Relaxed point defects in PbSr7S8 (P4/mmm)

Each is one defect in a periodic cell, named by the atoms that it adds and removes. Nearby atoms may have rearranged, and its site needn't be the most stable one. Unless it was free, the lattice is the bulk crystal's, which may come from another functional.

Pb in place of one Sr atom (Pb7S48Sr41, charge +1, atomic moments summing to 0.7 μB), relaxed in r2SCAN+rVV10:
96
Lattice="-8.5005 8.5005 6.005 -8.5005 -8.5005 6.005 8.5005 8.5005 12.0099" pbc="T T T"
S -4.256 -0.014 3.007
S -0.007 -0.008 3.004
Sr -2.13 2.114 3.002
Sr 2.106 2.109 2.994
S -4.255 4.244 3.005
S -6.34 -6.339 6.002
Pb -4.253 -4.253 6.004
S -6.318 -2.202 6.002
Sr -4.259 -0.001 6.006
Pb 0.02 0.021 6.01
S -6.386 2.118 6.004
S -2.133 2.116 6.007
S 2.079 2.09 6.004
Sr -8.488 4.248 6.004
Sr -4.259 4.241 6.006
Sr -0.03 4.241 6.008
Sr 4.236 4.24 6.016
S -6.383 6.368 6.005
S -2.133 6.367 6.008
S -8.503 -4.258 9.007
S -4.269 -4.261 8.99
Sr -10.629 -2.127 9.008
Sr -6.392 -2.127 9.002
Sr -2.132 -2.131 9.016
S -12.756 -0.001 9.011
S -8.507 -0.007 9.009
S -4.261 -0.015 9.005
S -0.01 -0.009 8.999
Sr -10.625 2.111 9.014
Sr -6.386 2.114 9.009
Sr -2.13 2.113 9.012
Sr 2.108 2.108 9.023
S -12.748 4.244 9.029
S -8.513 4.242 9.01
S -4.259 4.242 9.007
S -0.005 4.241 9.007
S 4.241 4.242 9.008
Sr -10.623 6.375 9.011
Sr -6.385 6.37 9.009
Sr -2.13 6.37 9.013
Sr 2.108 6.374 9.022
S -4.26 8.499 9.006
S -0.008 8.492 8.999
S -6.421 -2.109 12.01
S -2.155 -2.148 12.009
Sr -12.759 -0.015 12.011
Pb -8.486 -0.034 12.019
Sr -4.252 0.002 12.011
Pb -0.007 -0.008 12.012
S -6.386 2.111 12.011
S -2.135 2.122 12.011
S -10.699 2.183 12.014
Sr -8.499 4.242 12.012
Sr -4.26 4.241 12.011
Sr -0.008 4.245 12.011
S -10.712 6.287 12.013
S -6.385 6.372 12.011
S -2.136 6.363 12.011
S 2.137 6.357 12.013
Sr -4.252 8.48 12.012
Pb -0.007 8.491 12.011
Sr 4.241 8.502 12.01
Pb 8.485 8.484 12.004
S -2.154 10.629 12.009
S 2.12 10.62 12.011
Sr -2.122 -2.124 15.003
S -4.259 -0.014 15.013
S -0.006 -0.006 15.024
Sr -10.631 2.112 15.022
Sr -6.385 2.114 15.016
Sr -2.132 2.114 15.011
S -8.515 4.241 15.009
S -4.258 4.244 15.013
S -0.001 4.242 15.016
Sr -6.387 6.371 15.016
Sr -2.127 6.372 15.01
Sr 2.114 6.372 15.005
S -4.258 8.497 15.013
S -0.006 8.495 15.023
Sr -2.126 10.61 15
Sr 2.116 10.617 15.009
S -0.012 12.742 15.015
S -2.13 2.112 18.016
Sr -8.507 4.242 18.015
Sr -4.258 4.24 18.015
Sr -0.016 4.241 18.014
S -6.38 6.364 18.017
S -2.131 6.373 18.016
Sr -4.262 8.485 18.015
Pb -0.032 8.518 18.008
S -6.363 10.632 18.019
S -2.093 10.593 18.016
Sr -4.25 12.746 18.006
S -2.101 14.887 18.017
Sr -6.387 6.37 21.016
Sr -6.383 10.615 21.012
